Relaxed point defects in Co6GaB2 (Immm)

Each is one defect in a periodic cell, named by the atoms that it adds and removes. Nearby atoms may have rearranged, and its site needn't be the most stable one. Unless it was free, the lattice is the bulk crystal's, which may come from another functional.

One interstitial H atom (B8Co24Ga4H, net moment 29.7 μB), relaxed in r2SCAN with the lattice free:
37
Lattice="-6.7035 0.0023 -0.0091 -6.7011 -6.8704 -0.013 -6.6932 0.0066 7.5524" pbc="T T T"
Co -11.443 -5.554 0.024
Co -8.701 -5.545 0.005
B -6.749 -4.412 -0.012
Ga -3.376 -3.432 0.012
B -6.728 -2.417 -0.001
Co -4.748 -1.309 0.02
Co -1.998 -1.313 0.003
B -3.354 -0.015 0.902
Co -8.048 -3.397 1.374
Co -5.425 -3.416 1.368
Co -13.479 -5.434 1.787
Co -6.708 -1.399 1.818
H -11.748 -5.14 1.886
Co -10.018 -4.845 1.986
Co -10.087 -2.01 1.968
Co -11.367 -6.865 2.414
Co -8.747 -0.012 2.412
B -6.738 -3.396 2.893
Co -12.053 -4.725 3.748
Ga -13.417 -6.85 3.77
B -10.043 -5.869 3.794
Co -8.092 -4.737 3.777
Ga -10.066 -3.419 3.806
Co -12.047 -2.1 3.766
Co -8.093 -2.099 3.792
B -10.067 -0.992 3.787
B -13.418 -3.421 4.657
Co -15.437 -6.862 5.157
Co -11.397 -6.847 5.165
Co -10.066 -4.863 5.603
Co -10.082 -1.98 5.605
Co -13.42 -5.412 5.731
Co -6.702 -1.424 5.742
Co -14.752 -3.411 6.168
Co -12.089 -3.428 6.169
B -16.772 -6.851 6.668
Ga -13.419 -6.856 7.528
